Relaxed point defects in Nb13C18Yb6 (R-3m)

Each is one defect in a periodic cell, named by the atoms that it adds and removes. Nearby atoms may have rearranged, and its site needn't be the most stable one. Unless it was free, the lattice is the bulk crystal's, which may come from another functional.

One interstitial H atom (C72HNb52Yb24), relaxed in r2SCAN with the lattice free:
149
Lattice="6.4568 0 0 3.2284 5.5926 -0.1037 1.6146 -0.0122 50.847" pbc="T T T"
Nb 1.617 2.795 -0.054
Nb 6.459 5.591 -0.106
C 3.223 1.886 1.205
C 6.455 1.887 1.208
C 4.84 4.684 1.156
C 8.065 4.681 1.154
Yb 1.611 0.982 2.733
Yb 4.84 0.982 2.735
Yb 3.227 3.778 2.682
Yb 6.457 3.778 2.683
C 4.842 2.873 4.248
C 8.071 2.869 4.247
C 3.225 0.075 4.3
C 6.457 0.075 4.299
Nb 4.84 4.763 5.415
Nb 8.068 4.764 5.424
Nb 3.223 1.967 5.47
Nb 6.453 1.967 5.472
C 3.227 3.849 6.735
C 6.457 3.849 6.734
C 1.614 1.053 6.787
C 4.843 1.052 6.786
Nb 4.844 2.936 8.05
Nb 3.229 0.14 8.103
Nb 6.458 0.14 8.104
Nb 8.072 2.936 8.054
C 4.843 4.826 9.225
C 8.071 4.826 9.225
C 3.228 2.03 9.277
C 6.457 2.03 9.277
Yb 1.615 1.123 10.829
Yb 4.843 1.124 10.829
Yb 3.23 3.92 10.777
Yb 6.457 3.92 10.777
C 4.844 3.017 12.325
C 8.072 3.017 12.325
C 3.23 0.22 12.377
C 6.458 0.22 12.377
Nb 4.843 4.902 13.504
Nb 8.072 4.902 13.504
Nb 3.229 2.106 13.556
Nb 6.457 2.106 13.556
C 3.23 3.995 14.813
C 6.458 3.995 14.814
C 1.616 1.199 14.865
C 4.844 1.199 14.865
Nb 4.846 3.089 16.133
Nb 8.075 3.089 16.133
Nb 3.232 0.293 16.185
Nb 6.46 0.293 16.185
C 4.844 4.974 17.299
C 8.073 4.974 17.299
C 3.23 2.178 17.351
C 6.459 2.178 17.351
Yb 1.617 1.275 18.915
Yb 4.845 1.275 18.915
Yb 3.231 4.071 18.863
Yb 6.459 4.071 18.862
C 4.846 3.168 20.407
C 8.073 3.168 20.407
C 3.231 0.37 20.459
C 6.46 0.371 20.456
Nb 3.23 2.257 21.632
Nb 6.459 2.26 21.624
Nb 4.847 5.052 21.573
Nb 8.07 5.052 21.573
C 3.231 4.141 22.943
C 1.622 1.354 22.995
C 4.84 1.354 22.995
C 6.459 4.147 22.953
Nb 6.46 0.439 24.115
Nb 4.847 3.237 24.118
Nb 8.072 3.237 24.118
Nb 3.231 0.438 24.169
H 6.46 0.473 25.981
Nb 3.232 2.348 26.622
Nb 6.46 2.373 26.632
Nb 4.867 5.133 26.581
Nb 8.053 5.133 26.581
C 9.689 4.232 27.736
C 4.845 1.438 27.788
C 8.076 1.438 27.788
C 6.461 4.234 27.766
Nb 4.847 3.326 29.104
Nb 8.073 3.326 29.104
Nb 3.232 0.528 29.156
Nb 6.46 0.529 29.163
C 3.232 2.416 30.33
C 6.461 2.415 30.327
C 4.845 5.213 30.275
C 8.076 5.213 30.275
Yb 6.461 4.308 31.821
Yb 9.689 4.307 31.82
Yb 4.846 1.512 31.871
Yb 8.075 1.512 31.871
C 3.232 0.607 33.435
C 6.461 0.607 33.436
C 4.847 3.404 33.383
C 8.074 3.404 33.383
Nb 4.847 5.292 34.549
Nb 8.075 5.292 34.549
Nb 3.232 2.496 34.603
Nb 6.461 2.495 34.601
C 4.846 1.585 35.921
C 8.075 1.585 35.921
C 6.461 4.381 35.869
C 9.689 4.381 35.869
Nb 3.232 0.676 37.231
Nb 6.461 0.676 37.231
Nb 4.847 3.472 37.18
Nb 8.075 3.472 37.179
C 3.232 2.563 38.41
C 6.46 2.563 38.41
C 4.846 5.359 38.358
C 8.075 5.359 38.358
Yb 6.461 4.455 39.906
Yb 9.689 4.455 39.906
Yb 4.846 1.658 39.957
Yb 8.074 1.659 39.957
C 3.23 0.752 41.509
C 6.46 0.752 41.51
C 4.845 3.549 41.458
C 8.073 3.548 41.458
Nb 4.847 5.438 42.629
Nb 8.075 5.438 42.633
Nb 3.232 2.642 42.683
Nb 6.461 2.642 42.683
C 6.457 4.526 43.948
C 9.687 4.526 43.948
C 4.844 1.731 44
C 8.073 1.729 44
Nb 3.223 0.815 45.315
Nb 6.454 0.815 45.316
Nb 4.84 3.611 45.259
Nb 8.069 3.612 45.268
C 4.844 5.506 46.436
C 8.072 5.502 46.435
C 3.226 2.708 46.488
C 6.459 2.708 46.487
Yb 6.456 4.597 48
Yb 9.686 4.597 48.001
Yb 4.84 1.801 48.051
Yb 8.07 1.801 48.053
C 4.84 3.694 49.529
C 8.065 3.691 49.527
C 3.224 0.896 49.578
C 6.457 0.897 49.581
Nb 1.616 -0.012 50.841
Nb 6.46 2.784 50.789
